Relaxed point defects in Ba2SrTeO6 (R-3)

Each is one defect in a periodic cell, named by the atoms that it adds and removes. Nearby atoms may have rearranged, and its site needn't be the most stable one. Unless it was free, the lattice is the bulk crystal's, which may come from another functional.

Ba in place of one O atom (Ba13O35Sr6Te6, charge +4), loosely relaxed in r2SCAN:
60
Lattice="0 3.529 9.8308 0 10.5871 0 -9.1687 5.2935 0" pbc="T T T"
Sr -2.984 5.227 0.03
Ba -5.373 7.369 0.842
O -1.341 3.878 1.142
Ba -3.156 12.299 1.134
Ba -0.061 7.237 1.178
O -7.875 9.107 1.245
O -4.18 9.679 1.171
O -7.546 14.634 1.213
O -2.788 7.354 1.325
O -4.876 4.532 1.405
O -5.865 12.512 1.429
O -1.453 9.762 1.619
Ba -7.965 6.391 1.994
Te -0.095 3.78 2.536
Te -2.981 8.908 2.481
Te -6.129 14.102 2.463
O -1.032 2.264 3.2
O -0.552 5.375 3.294
O -4.504 8.064 3.373
O -6.486 5.151 3.517
O -7.448 13.2 3.538
O -3.182 10.438 3.594
O -4.729 13.604 3.669
Ba -3.275 5.507 3.757
O -1.823 8.076 3.762
O -7.9 8.638 3.808
Ba -5.949 10.678 3.783
Ba -0.322 10.165 4.18
Sr -3.016 12.419 4.856
Sr -6.19 7.131 4.953
Sr -9.157 12.27 4.964
O -4.485 5.959 6.152
Ba -9.147 8.812 6.226
Ba -3.182 8.779 6.247
O -4.879 11.434 6.153
Ba -6.09 14.146 6.153
O -2.823 14.333 6.247
O -1.771 6.229 6.318
O -7.612 11.138 6.335
O -1.525 11.056 6.28
O -7.989 16.772 6.257
O -6.07 8.94 6.445
O -8.926 14.203 6.401
Te -3.098 5.319 7.348
Te -0.03 10.532 7.425
Te -6.116 10.596 7.392
O -4.57 9.987 8.41
O -0.349 12.143 8.387
O -6.133 12.239 8.396
Ba -3.102 12.425 8.354
O -4.425 14.972 8.375
O -3.333 6.873 8.458
Ba -0.013 7.064 8.473
O -1.247 9.588 8.538
O -1.714 4.694 8.555
Ba -6.081 7.065 8.638
O -7.765 15.373 8.606
O -7.335 9.832 8.753
Sr -0.148 13.959 9.563
Sr -6.158 14.16 9.829

Sr in place of one O atom (Ba12O35Sr7Te6, charge +4), loosely relaxed in r2SCAN:
60
Lattice="0 3.529 9.8308 0 10.5871 0 -9.1687 5.2935 0" pbc="T T T"
Sr -0.079 10.64 0.027
Sr -6.168 10.734 0
Sr -3.109 5.253 0.051
Ba -5.422 7.575 0.618
Ba -0.17 7.221 1.142
Ba -3.138 12.255 1.075
O -5.871 12.808 1.096
O -2.931 7.392 1.224
O -1.324 4.209 1.282
O -7.743 9.278 1.367
O -4.358 9.796 1.371
O -5.204 4.899 1.52
O -1.672 9.72 1.528
O -7.779 14.73 1.579
O -0.519 1.795 2.121
Sr -7.282 6.339 2.309
Te -0.02 3.586 2.482
Te -3.074 8.856 2.489
Te -6.167 14.057 2.49
O -4.569 7.933 3.359
O -7.31 12.851 3.447
O -4.564 13.511 3.372
O -1.797 7.965 3.62
O -0.601 4.803 3.768
Ba -3.267 5.465 3.767
O -7.993 8.177 3.812
O -3.157 10.296 3.757
Ba -5.981 10.499 3.787
O -6.494 15.427 3.877
Ba -0.336 10.235 3.99
Sr -0.019 6.945 4.89
Sr -3.106 12.414 4.889
Sr -6.15 7.082 5.084
O -4.939 11.555 6.088
O -4.464 5.985 6.231
O -1.423 11.337 6.248
Ba -6.153 14.16 6.237
O -2.832 14.374 6.218
Ba -9.155 8.844 6.315
Ba -3.088 8.814 6.264
O -6.019 9.034 6.314
O -7.655 11.176 6.307
O -9.101 14.292 6.316
O -1.768 6.306 6.378
O -7.88 16.774 6.395
Te -6.128 10.653 7.311
Te -3.071 5.327 7.377
Te -0.058 10.608 7.426
O -4.553 10.075 8.304
O -6.22 12.309 8.32
Ba -2.925 12.473 8.416
O -4.368 14.929 8.405
O -1.661 4.668 8.53
O -3.325 6.848 8.547
Ba -0.034 7.168 8.457
O -1.416 9.745 8.469
O -0.19 12.203 8.542
Ba -6.183 7.143 8.617
O -7.892 15.2 8.602
O -7.293 9.82 8.666

Te in place of one O atom (Ba12O35Sr6Te7, charge -2), loosely relaxed in r2SCAN:
60
Lattice="0 3.529 9.8308 0 10.5871 0 -9.1687 5.2935 0" pbc="T T T"
Sr -6.272 10.626 0.155
Ba -5.466 6.896 0.972
Te -8.514 7.252 1.128
O -4.403 9.472 1.226
Ba -3.021 12.352 1.2
O -7.438 14.583 1.155
Ba -0.064 7.165 1.252
O -2.762 7.309 1.336
O -4.695 4.418 1.382
O -5.71 12.527 1.448
O -1.708 9.823 1.526
O -1.494 4.3 1.612
O -8.005 10.331 1.889
Te -6.072 14.118 2.43
Te -3.06 8.86 2.468
Te -0.064 3.837 2.786
O -6.335 5.158 3.425
O -4.398 7.847 3.415
O -7.438 13.242 3.474
O -1.224 2.537 3.642
O -3.358 10.397 3.563
O -1.705 8.232 3.673
O -4.715 13.572 3.695
Ba -3.207 5.325 3.778
Ba -6.059 10.696 3.818
Ba -9.162 15.776 3.76
O -0.642 5.171 3.939
O -7.815 8.633 3.973
Sr -6.219 7.097 4.86
Sr -0.002 7.141 4.899
Sr -3.024 12.325 4.919
O -1.417 10.903 6.048
O -5.693 9.03 6.1
O -7.597 11.148 6.079
Ba -0.101 3.555 6.205
O -4.497 5.996 6.247
Ba -3.12 8.789 6.197
O -4.841 11.588 6.222
Ba -5.996 14.083 6.211
O -8.63 14.325 6.218
O -2.982 14.324 6.269
O -7.987 16.925 6.339
O -1.785 6.226 6.354
Te -6.128 10.511 7.324
Te -0.025 10.499 7.322
Te -3.102 5.293 7.406
O -7.649 8.983 8.15
O -1.134 9.229 8.231
Ba -9.01 12.268 8.209
O -0.762 11.86 8.418
O -6.343 12.579 8.354
O -1.733 4.545 8.523
O -4.27 9.931 8.458
Ba -3.366 12.428 8.508
O -4.453 15.013 8.471
O -3.237 6.812 8.555
Ba -6.032 7.033 8.554
O -7.814 15.486 8.635
Sr -0.109 13.682 9.611
Sr -2.815 8.758 9.802

Te in place of one O atom (Ba12O35Sr6Te7, charge -4), loosely relaxed in r2SCAN:
60
Lattice="0 3.529 9.8308 0 10.5871 0 -9.1687 5.2935 0" pbc="T T T"
Sr -6.427 10.49 0.246
Te -8.304 7.82 0.597
Ba -0.185 7.221 0.99
Ba -5.474 6.814 1.143
O -4.872 4.296 1.152
O -2.859 7.399 1.216
O -1.823 9.891 1.326
Ba -3.062 12.451 1.275
O -4.536 9.503 1.362
O -5.903 12.487 1.441
O -7.639 14.601 1.368
O -1.953 4.406 1.91
Te -3.057 8.909 2.42
Te -6.096 14.1 2.429
O -8.276 10.92 2.5
Te -0.223 3.79 2.902
O -6.172 5.237 3.321
O -1.242 2.094 3.389
O -1.571 8.256 3.437
O -4.285 7.883 3.504
O -4.598 13.569 3.525
O -3.26 10.39 3.59
Ba -9.072 15.826 3.666
Ba -3.316 5.361 3.841
O -7.251 13.4 3.753
Ba -6.05 10.582 3.853
O -7.789 8.453 4.066
O -0.949 4.685 4.416
Sr -9.147 12.155 4.521
Sr -6.141 7.089 4.898
Sr -3.004 12.401 4.895
O -7.619 11.187 6.017
O -2.093 6.338 6.14
Ba -3.092 8.925 6.121
O -1.41 11.098 6.103
O -8.924 14.279 6.063
O -5.652 9.006 6.156
O -4.771 11.471 6.168
Ba -6.1 14.009 6.204
O -7.873 16.721 6.242
Ba -9.113 8.603 6.306
O -3.153 14.288 6.336
O -4.703 5.873 6.429
Te -0.015 10.488 7.26
Te -3.139 5.296 7.401
Te -6.08 10.506 7.383
Ba -0.132 7.013 7.752
O -7.444 8.805 8.182
O -1.558 4.645 8.275
O -1.237 9.421 8.274
O -5.892 12.658 8.313
O -0.425 11.975 8.392
O -3.133 6.869 8.495
O -4.394 9.942 8.49
O -7.793 15.227 8.477
Ba -6.011 6.882 8.631
Ba -3.33 12.466 8.566
O -4.264 15.063 8.721
Sr -0.007 13.954 9.67
Sr -2.873 8.748 9.812

Te in place of one O atom (Ba12O35Sr6Te7, charge -1, atomic moments summing to 0.9 μB), loosely relaxed in r2SCAN:
60
Lattice="0 3.529 9.8308 0 10.5871 0 -9.1687 5.2935 0" pbc="T T T"
Sr -6.336 10.515 0.182
Te -8.568 7.494 0.995
Ba -5.554 6.838 1.107
O -7.43 14.639 1.144
Ba -0.092 7.185 1.185
O -2.833 7.357 1.225
Ba -3.076 12.326 1.19
O -4.465 9.499 1.295
O -4.679 4.35 1.363
O -1.75 9.843 1.416
O -5.783 12.496 1.397
O -1.477 4.582 1.725
O -8.016 10.46 2.113
Te -3.053 8.861 2.429
Te -6.078 14.092 2.408
Te -0.093 3.881 2.85
O -6.297 5.163 3.388
O -1.275 2.494 3.506
O -4.331 7.842 3.459
O -1.632 8.209 3.537
O -7.442 13.279 3.465
O -3.274 10.373 3.576
O -4.742 13.513 3.678
Ba -9.152 15.832 3.677
Ba -3.213 5.298 3.799
Ba -6.013 10.666 3.83
O -7.841 8.52 3.972
O -0.682 4.996 4.21
Sr -9.153 12.392 4.793
Sr -6.186 7.068 4.866
Sr -3.003 12.351 4.896
O -1.351 11.034 6.035
Ba -3.108 8.828 6.102
O -5.729 8.987 6.146
O -7.537 11.225 6.097
O -8.699 14.335 6.132
Ba -6.008 14.045 6.192
O -2.965 14.327 6.245
Ba -0.044 3.484 6.264
O -4.561 5.938 6.294
O -1.876 6.305 6.324
O -4.733 11.537 6.266
O -7.884 16.909 6.415
Te -6.081 10.522 7.34
Te -0.008 10.499 7.295
Te -3.115 5.273 7.398
Ba -9.107 12.315 8.058
O -1.256 9.323 8.161
O -7.49 9.301 8.295
O -0.583 11.908 8.44
O -6.252 12.306 8.438
O -1.678 4.561 8.454
O -4.509 9.862 8.521
O -4.425 14.922 8.487
O -3.264 6.765 8.591
Ba -6.023 6.991 8.568
Ba -3.292 12.398 8.565
O -7.839 15.269 8.584
Sr -0.056 13.784 9.638
Sr -2.856 8.745 9.797
